Relaxed structures: amorphous Al71La15Ba14 oxynitride with 32% N

A learned potential made each cell by melting and quenching, and DFT then relaxed it at 0 K.

A cell of the glass, with its volume free (Al33Ba6La7N18O39), relaxed in r2SCAN+rVV10:
103
Lattice="11.2945 0 0 0 11.2945 0 0 0 11.2945" pbc="T T T"
N 1.129 2.176 0.136
N 3.385 8.21 0.128
Al 10.13 10.774 0.194
Al 5.239 0.246 0.35
O 6.753 10.588 0.262
O 9.513 1.138 0.436
O 8.446 4.76 0.432
O 5.555 1.917 0.496
Al 1.273 3.829 0.855
Al 4.641 7.109 0.925
Al 3.347 9.89 0.874
La 6.207 3.857 1.214
O 0.695 7.175 1.163
O 6.15 7.942 1.412
O 2.795 3.855 1.655
Al 2.244 7.765 1.669
O 4.795 10.547 1.819
O 10.688 10.517 1.798
Al 6.368 9.629 1.923
O 11.066 4.31 2
Al 9.195 4.583 2.024
Ba 9.704 8.168 2.162
N 2.202 9.545 2.248
N 3.583 6.702 2.464
O 8.192 3.265 2.57
La 10.132 1.577 2.744
Ba 3.401 1.475 2.935
Al 3.393 4.924 2.88
Al 0.728 10.319 2.904
O 8.665 5.904 3.047
O 5.041 4.272 3.152
O 0.92 0.657 3.562
N 7.025 9.673 3.622
Al 0.302 4.814 3.775
O 8.576 0.982 4.133
O 2.048 4.322 4.079
Ba 6.129 6.473 4.064
O 11.205 9.497 4.229
O 10.532 3.531 4.432
N 11.135 6.403 4.5
Ba 3.752 8.952 4.566
Al 7.22 11.277 4.561
Al 9.297 6.263 4.676
O 5.862 1.086 4.776
La 7.648 3.024 5.046
O 9.038 8.029 4.969
O 3.269 0.024 5.203
Al 11.038 8.09 5.332
Al 7.585 8.999 5.365
Al 2.335 3.358 5.565
O 3.903 2.634 5.828
La 1.026 11.124 5.883
Al 4.561 0.947 5.998
O 1.096 2.236 6.023
N 8.414 5.453 6.012
Al 10.836 3.059 6.101
O 4.666 5.89 6.098
O 1.397 8.545 6.062
N 5.999 8.472 6.283
N 7.688 10.644 6.296
N 6.297 3.616 6.835
O 2.601 4.511 6.803
N 9.401 2.139 6.888
Al 4.517 4.191 6.906
La 1.707 6.579 7.176
O 10.55 7.37 7.194
Al 8.953 0.343 7.292
Al 9.791 5.744 7.289
Al 5.18 7.158 7.253
O 10.483 10.701 7.283
N 11.075 4.397 7.392
Al 7.267 5.032 7.414
Al 6.252 10.027 7.404
N 4.906 0.081 7.642
Al 9.68 3.377 8.204
O 6.233 6.168 8.348
N 3.829 7.128 8.532
N 8.628 4.866 8.659
N 4.204 4.037 8.834
O 2.414 9.702 8.802
Al 3.498 11.093 8.811
O 2.297 1.146 8.858
La 1.962 3.483 8.906
La 10.967 9.183 8.884
O 8.279 0.447 8.97
Ba 6.217 2.172 8.953
O 6.756 9.436 9.003
Al 4.705 5.68 9.373
O 1.246 7.445 9.556
Al 2.894 8.206 9.634
O 10.178 3.175 9.91
Al 7.8 10.411 10.033
Al 9.426 4.816 10.289
Ba 7.532 7.31 10.312
O 0.176 0.029 10.358
O 10.157 6.382 10.475
Al 1.88 0.752 10.565
N 9.262 9.459 10.647
Al 10.789 1.779 10.754
O 1.254 4.909 10.771
Al 0.546 6.494 10.863
N 3.559 11.221 10.855
O 5.241 5.844 11.101

A cell of the glass, with its volume free (Al31Ba7La7N18O37), relaxed in r2SCAN+rVV10:
100
Lattice="11.16 0 0 0 11.16 0 0 0 11.16" pbc="T T T"
O 10.973 8.297 0.093
La 6.141 3.811 0.346
N 3.728 10.567 0.256
La 7.172 0.092 0.36
N 3.6 2.814 0.529
La 1.152 10.832 0.475
Al 4.404 1.127 0.636
O 1.558 6.24 0.636
N 8.05 2.398 0.819
Al 3.404 6.276 0.808
N 4.357 7.891 0.832
O 10.36 1.001 0.948
O 6.848 6.199 0.971
Al 3.415 9.259 1.708
Al 5.989 7.545 1.803
Al 0.128 8.146 1.905
O 1.728 8.877 1.873
N 6.913 9.219 1.916
Ba 9.12 5.022 1.972
Al 9.181 1.695 2.104
Al 2.89 3.552 2.127
N 5.325 0.85 2.236
O 10.104 9.375 2.346
O 1.995 0.473 2.417
N 3.304 5.385 2.442
Al 1.412 5.702 2.499
O 1.104 3.927 2.635
O 8.434 0.22 2.838
Al 8.458 9.588 2.898
N 11.063 6.672 3.02
Al 5.817 10.356 3.007
Al 3.608 0.62 3.118
O 4.113 9.883 3.186
O 3.486 2.52 3.449
N 9.562 2.795 3.419
O 5.901 7.209 3.568
La 11.121 0.012 3.799
Al 0.017 3.344 4.028
Ba 6.974 2.152 4.146
O 8.278 8.86 4.463
Al 10.221 6.23 4.712
O 1.466 9.587 4.687
O 6.229 10.83 4.707
N 0.911 1.951 4.821
N 8.334 6.039 4.828
La 4.236 6.084 4.796
Al 7.196 7.508 4.778
O 3.427 0.551 4.987
Al 2.653 2.228 4.965
O 2.041 6.574 5.105
N 10.945 4.652 5.335
Al 1.156 8.021 5.47
Al 4.962 0.127 5.773
Al 7.506 4.792 5.798
N 5.767 4.535 5.99
O 10.719 7.406 6.02
O 10.309 0.085 6.127
Al 2.411 10.267 6.056
O 3.209 3.334 6.192
O 6.253 7.947 6.292
Al 0.345 1.375 6.461
O 8.309 3.377 6.483
O 5.485 1.537 6.689
Al 9.993 3.872 6.682
O 4.173 9.997 6.687
Ba 8.124 9.955 6.721
Al 4.809 3.305 6.944
O 1.732 0.396 7.035
O 1.689 8.861 6.979
La 1.634 4.935 7.088
Al 4.871 8.438 7.341
N 11.134 2.769 7.534
N 3.739 6.992 7.454
Al 10.335 6.974 7.754
O 9.75 5.252 7.911
Al 2.305 7.793 8.279
O 9.203 8.169 8.32
La 7.179 2.208 8.518
Ba 11.071 10.155 8.538
Ba 5.802 5.962 8.711
N 0.78 6.83 8.697
Ba 3.537 0.726 8.837
N 4.815 3.412 8.775
O 5.376 8.907 9.063
Al 0.592 2.639 9.222
O 1.925 3.77 9.279
N 8.586 0.636 9.58
O 7.731 4.241 9.647
Al 9.437 4.65 9.585
O 2.59 8.935 9.582
O 1.054 1.043 9.768
O 10.312 3.2 10.143
Al 3.49 3.8 10.058
Al 4.154 9.02 10.407
O 5.67 1.379 10.49
Al 0.409 6.772 10.514
O 4.109 5.361 10.644
O 9.98 5.903 10.663
Ba 8.437 8.009 10.728
Al 9.436 1.786 10.765

A cell of the glass, with its volume free (Al33Ba6La7N18O39), relaxed in r2SCAN+rVV10:
103
Lattice="11.3523 0 0 0 11.3523 0 0 0 11.3523" pbc="T T T"
O 3.87 6.757 0.246
La 2.941 4.499 0.453
N 9.181 7.652 0.578
La 4.344 9.254 0.584
O 0.382 0.211 0.737
Al 2.076 0.78 0.65
N 0.853 6.558 0.682
Al 8.694 9.548 0.66
Al 5.51 6.398 0.849
N 5.756 1.852 1.3
Al 0.996 8.316 1.293
Al 6.241 3.659 1.504
O 5.973 7.879 1.628
N 5.026 4.995 1.923
O 9.675 1.702 1.986
Al 10.447 0.151 2.066
O 2.834 0.67 2.228
Al 0.745 5.62 2.22
Al 4.682 0.811 2.266
Al 9.743 7.008 2.261
N 2.316 9.157 2.26
N 9.129 10.174 2.314
O 1.547 3.923 2.373
N 10.31 5.174 2.383
O 5.253 10.494 2.358
O 7.663 3.794 2.605
N 11.186 8.026 2.923
Al 8.726 4.99 3.319
Al 2.045 10.743 3.273
N 2.224 6.172 3.439
O 8.342 6.746 3.379
La 6.794 8.892 3.408
La 10.911 2.959 3.547
Al 4.331 5.714 3.51
La 7.599 1.485 3.649
Al 1.735 7.942 3.577
N 0.176 11.122 3.588
Al 10.312 9.512 3.674
O 4.981 1.552 3.835
Al 2.271 4.368 4.041
O 5.204 7.059 4.251
N 3.948 4.332 4.678
O 3.22 10.892 4.731
O 9.336 4.393 4.873
O 9.571 1.547 4.991
Al 4.988 2.926 4.987
O 1.03 3.787 5.11
O 1.498 8.73 5.099
Al 10.597 0.129 5.239
Al 4.813 0.358 5.185
N 6.58 11.207 5.292
O 6.675 3.213 5.392
N 9.519 9.935 5.353
Ba 0.09 6.25 5.624
Al 5.237 7.607 5.894
Al 2.743 9.645 5.882
O 6.876 8.516 5.959
Al 7.781 10.1 6.118
La 7.501 5.37 6.178
O 4.484 1.752 6.272
O 0.255 0.615 6.565
N 4.031 8.664 6.65
O 9.453 6.571 6.953
Ba 10.423 2.989 7.111
O 5.713 6.483 7.162
Ba 3.13 3.822 7.508
O 2.074 10.056 7.515
Ba 6.694 1.718 7.612
Ba 10.498 9.041 7.749
O 0.651 4.711 7.762
Al 1.31 0.243 7.899
O 1.367 7.486 8.027
Al 2.83 8.467 8.044
O 7.874 10.423 7.996
O 2.398 1.467 8.429
La 6.206 8.447 8.445
N 8.031 4.655 8.514
Al 9.131 6.125 8.602
Al 0.999 5.984 8.869
O 0.19 11.17 9.145
O 8.443 7.652 9.167
O 4.819 4.778 9.338
O 3.948 8.103 9.354
O 10.691 6.272 9.583
O 5.001 1.644 9.669
Al 6.577 4.867 9.741
O 2.476 5.573 9.68
Al 7.968 10.791 9.817
Al 3.333 1.274 9.879
Al 4.141 6.372 9.853
O 7.634 1.125 10.081
N 6.28 6.572 10.497
O 9.504 10.537 10.73
Al 11.242 10.585 10.689
Al 7.692 7.659 10.795
N 7.136 9.481 10.845
Al 6.258 1.967 10.888
O 3.024 11.14 10.868
O 2.431 2.266 11.131
N 6.878 3.713 11.117
Al 10.796 7.222 11.061
O 0.272 8.91 11.091
Ba 9.317 3.325 11.315

A cell of the glass, with its volume free (Al31Ba6La6N17O36), relaxed in r2SCAN+rVV10:
96
Lattice="10.9404 0 0 0 10.9404 0 0 0 10.9404" pbc="T T T"
Al 3.665 10.853 0.385
Al 8.714 2.268 0.543
O 7.624 5.638 0.468
N 2.213 9.675 0.494
O 2.016 5.129 0.628
Al 6.48 4.316 0.762
Al 6.125 0.023 0.879
Ba 6.665 7.81 1.053
N 4.706 1.01 1.459
O 7.699 3.31 1.569
N 1.818 1.17 1.674
La 9.294 10.371 1.723
O 5.103 4.295 1.834
O 3.856 7.935 1.775
O 9.824 1.906 1.876
La 9.409 5.247 2.032
O 7.004 10.213 2.215
Al 1.77 10.27 2.225
Al 1.646 5.312 2.306
O 9.177 7.832 2.275
O 0.722 6.759 2.413
Al 0.505 2.132 2.555
Al 3.408 1.247 2.712
N 0.291 9.61 3.034
N 0.699 3.904 3.082
Al 10.665 7.875 3.306
Al 4.427 4.125 3.395
O 6.081 6.998 3.498
Ba 6.878 1.717 3.647
O 2.989 5.255 3.613
O 3.057 10.546 3.556
La 3.846 7.697 3.833
N 3.495 2.598 3.986
O 9.013 0.102 4.062
O 8.478 5.029 4.23
O 0.493 1.365 4.253
Al 2.022 3.754 4.376
Al 6.831 5.706 4.379
Al 10.678 10.669 4.459
O 5.683 4.434 4.576
Ba 7.652 8.958 4.557
N 10.253 7.359 5.018
Al 9.176 6.045 5.628
La 2.4 0.718 5.654
La 9.87 2.901 5.688
O 7.439 6.582 5.851
O 6.304 10.705 5.943
O 1.554 3.66 6.049
O 7.698 2.208 6.135
O 5.049 7.978 6.101
N 0.324 10.041 6.075
Al 0.053 8.215 6.458
Ba 5.246 3.595 6.931
O 9.497 4.871 6.871
Al 5.33 9.578 6.881
Al 6.308 7.171 7.049
Al 7.249 0.792 7.095
O 1.777 7.802 7.05
N 3.724 10.279 7.353
N 0.096 1.759 7.459
O 3.17 2.115 7.55
Al 10.655 10.916 7.579
Al 1.561 2.931 7.699
O 9.707 7.984 7.752
O 6.763 8.709 7.795
N 8.739 10.82 7.909
Al 2.393 9.229 8.02
O 6.399 5.919 8.208
N 5.921 1.303 8.347
O 3.711 5.413 8.323
Al 2.454 6.636 8.321
Al 8.435 9.026 8.337
Al 4.121 0.831 8.38
O 1.012 10.119 8.724
La 8.631 5.144 9.124
O 0.994 6.158 9.064
Al 10.517 2.228 9.265
O 2.943 8.097 9.285
N 1.069 3.301 9.425
Al 5.147 5.55 9.407
Al 6.841 2.268 9.636
N 8.761 2.843 9.643
Al 8.77 0.102 9.775
O 3.06 0.72 9.851
N 5.915 3.88 9.98
O 8.621 9.241 10.124
Al 0.889 4.88 10.232
Al 1.308 0.09 10.333
N 10.455 0.649 10.348
O 4.831 6.818 10.52
Ba 0.148 7.96 10.623
N 7.49 0.908 10.915
Ba 3.427 3.132 10.935
O 10.244 5.317 10.853
Al 3.763 8.227 10.933
O 5.014 9.735 10.901

A cell of the glass, with its volume free (Al33Ba6La7N18O39), relaxed in r2SCAN+rVV10:
103
Lattice="11.285 0 0 0 11.285 0 0 0 11.285" pbc="T T T"
Al 6.858 7.328 -0.001
O 10.192 0.781 0.095
O 10.982 6.855 0.068
O 6.18 9.029 0.12
N 9.171 9.239 0.429
O 2.555 6.096 0.492
O 5.431 6.405 0.529
Al 3.87 7.267 0.458
Al 5.254 0.143 0.835
Al 8.331 4.812 0.813
N 7.207 0.236 1.03
N 5.04 1.977 1.037
O 8.199 6.64 1.129
Al 9.816 7.703 1.074
Al 7.542 9.692 1.133
Al 2.919 10.072 1.448
O 10.029 4.699 1.493
N 1.059 10.267 1.518
La 4.709 4.462 1.668
Al 6.817 2.004 1.795
Ba 0.641 2.416 1.829
N 7.403 3.757 1.928
N 3.529 8.316 1.891
O 6.773 8.699 2.496
N 4.491 10.859 2.499
O 10.636 7.811 2.656
Al 4.942 9.119 2.717
La 1.777 6.777 2.91
Al 4.514 1.366 2.971
O 2.599 4.568 3.028
Al 0.083 9.527 3.005
O 2.992 1.926 3.558
N 6.111 2.038 3.584
La 9.331 5.576 3.607
N 5.857 5.47 3.657
Al 6.512 7.242 3.678
Al 6.825 3.743 3.772
O 10.57 2.65 3.944
O 10.234 10.44 3.986
O 1.287 8.843 4.216
O 5.283 8.466 4.324
Al 2.823 3.452 4.376
Ba 6.983 10.858 4.627
O 7.929 7.227 4.687
O 0.014 5.433 4.753
O 3.263 6.638 4.95
O 8.049 4.101 4.989
Al 11.117 3.706 5.188
Al 4.796 5.425 5.184
La 10.521 0.809 5.537
O 1.465 3.217 5.525
Al 4.367 7.84 5.669
N 3.936 3.96 5.777
Al 1.686 8.948 5.919
Ba 9.991 8.294 6.194
O 8.467 0.584 6.349
O 3.419 9.148 6.339
N 5.485 6.636 6.419
Al 7.271 7.033 6.436
O 4.844 0.32 6.48
La 1.878 5.439 6.615
O 10.209 3.513 6.675
Al 8.548 4.213 6.706
O 0.614 10.124 6.685
O 1.211 7.546 6.865
O 7.561 8.722 6.937
La 3.295 1.967 7.012
N 8.551 5.964 7.211
Al 4.223 10.286 7.471
O 0.868 1.269 7.584
O 7.587 3.317 7.892
La 6.917 0.839 8.067
Al 0.978 10.935 8.205
O 2.731 10.699 8.464
Al 7.162 9.039 8.644
N 5.52 9.854 8.607
O 2.267 5.382 8.899
Ba 5.073 5.718 8.859
Al 8.709 6.479 8.97
O 9.908 7.852 8.973
N 4.321 1.671 9.15
Ba 10.725 2.463 9.204
N 8.262 10.481 9.363
N 7.19 7.351 9.518
Ba 1.319 7.825 9.524
Al 7.71 3.561 9.629
O 0.017 10.189 9.619
Al 3.143 0.486 9.933
Al 9.599 9.347 9.886
O 8.116 1.911 10.048
O 3.886 7.911 10.124
N 8.951 4.868 10.247
Al 4.851 9.372 10.197
O 6.148 3.842 10.342
O 1.525 0.892 10.518
Al 4.813 2.677 10.559
Al 2.222 4.817 10.566
O 0.642 4.126 10.835
Al 8.514 0.399 10.872
O 3.53 3.801 10.942
N 3.887 10.624 11.149
Al 10.602 5.181 11.176
Al 0.347 11.049 11.262

A cell of the glass, with its volume free (Al31Ba7La7N18O37), relaxed in r2SCAN+rVV10:
100
Lattice="11.2615 0 0 0 11.2615 0 0 0 11.2615" pbc="T T T"
O 3.046 5.451 0.001
O 6.912 2.491 0.117
Ba 9.52 3.763 0.094
N 0.296 1.387 0.234
N 7.02 9.004 0.178
Ba 4.156 0.892 0.414
Al 3.822 7.053 0.363
O 2.159 7.864 0.604
Al 10.354 0.053 0.725
Al 1.518 9.533 0.784
N 7.157 5.346 0.909
O 2.16 3.055 1.07
Ba 9.293 7.827 1.157
Al 6.453 3.662 1.345
O 4.748 3.498 1.446
N 11.072 9.703 1.439
Ba 7.411 0.44 1.508
Al 3.258 4.393 1.462
Al 6.054 8.72 1.69
O 2.539 10.584 1.727
Al 0.817 2.206 1.926
N 4.889 7.273 1.868
O 5.388 10.232 2.171
O 10.888 3.441 2.286
Al 6.501 6.295 2.343
O 9.874 0.564 2.473
O 7.244 2.98 2.805
O 7.335 7.868 2.806
N 2.941 5.254 3.036
Al 10.673 10.345 3.139
O 1.623 1.547 3.354
Al 4.23 6.469 3.379
Al 2.315 11.155 3.35
Ba 1.374 7.431 3.501
Al 5.303 10.505 3.876
O 6.607 0.46 3.991
O 0.935 10.229 4.059
Al 6.485 2.228 4.212
La 9.693 2.923 4.152
N 6.006 6.091 4.176
O 9.526 9.484 4.167
Al 6.986 7.746 4.629
N 3.654 10.908 4.585
O 4.852 2.386 4.732
O 5.932 9.139 4.766
O 3.65 7.218 4.926
La 2.815 3.717 4.978
O 10.875 7.094 5.212
O 7.733 2.355 5.436
O 10.414 1.184 5.527
Al 9.768 8.391 5.59
La 8.307 11.225 5.627
Al 4.254 1.021 5.701
Al 4.96 6.168 5.708
O 9.876 4.439 5.897
N 8.097 7.879 6.124
La 1.044 0.063 6.194
O 1.288 4.918 6.314
Al 10.992 5.751 6.331
O 4.38 4.705 6.422
La 4.264 9.076 6.506
O 5.522 0.031 6.58
N 2.856 1.702 6.696
O 10.561 9.555 6.696
Ba 7.515 4.459 6.963
N 5.482 7.09 7.156
Ba 0.178 3.047 7.712
Al 7.072 7.842 7.705
O 8.105 0.136 7.947
O 10.595 6.194 8.016
O 3.056 10.538 8.087
Al 6.294 11.206 8.186
Al 3.539 1.138 8.357
Al 10.289 9.918 8.366
N 10.89 0.391 8.593
La 4.077 5.641 8.579
N 6.56 9.399 8.708
O 2.603 7.737 8.76
O 7.711 6.542 9.012
N 5.385 1.302 9.061
O 8.388 2.577 9.083
Al 9.45 6.913 9.149
Al 9.128 0.946 9.174
O 6.126 4.346 9.424
N 9.493 8.706 9.384
Al 2.83 9.37 9.411
N 2.355 1.601 9.664
Al 6.587 2.609 9.653
Al 0.931 0.455 9.916
O 0.691 4.086 10.006
La 1.032 6.371 10.091
Al 8.073 9.681 10.074
Al 5.651 8.707 10.177
N 5.138 6.943 10.266
O 1.434 10.038 10.309
Al 6.594 5.826 10.398
O 4.153 9.549 10.531
Al 1.498 2.742 10.742
O 10.079 6.212 10.67
N 8.954 11.235 10.73
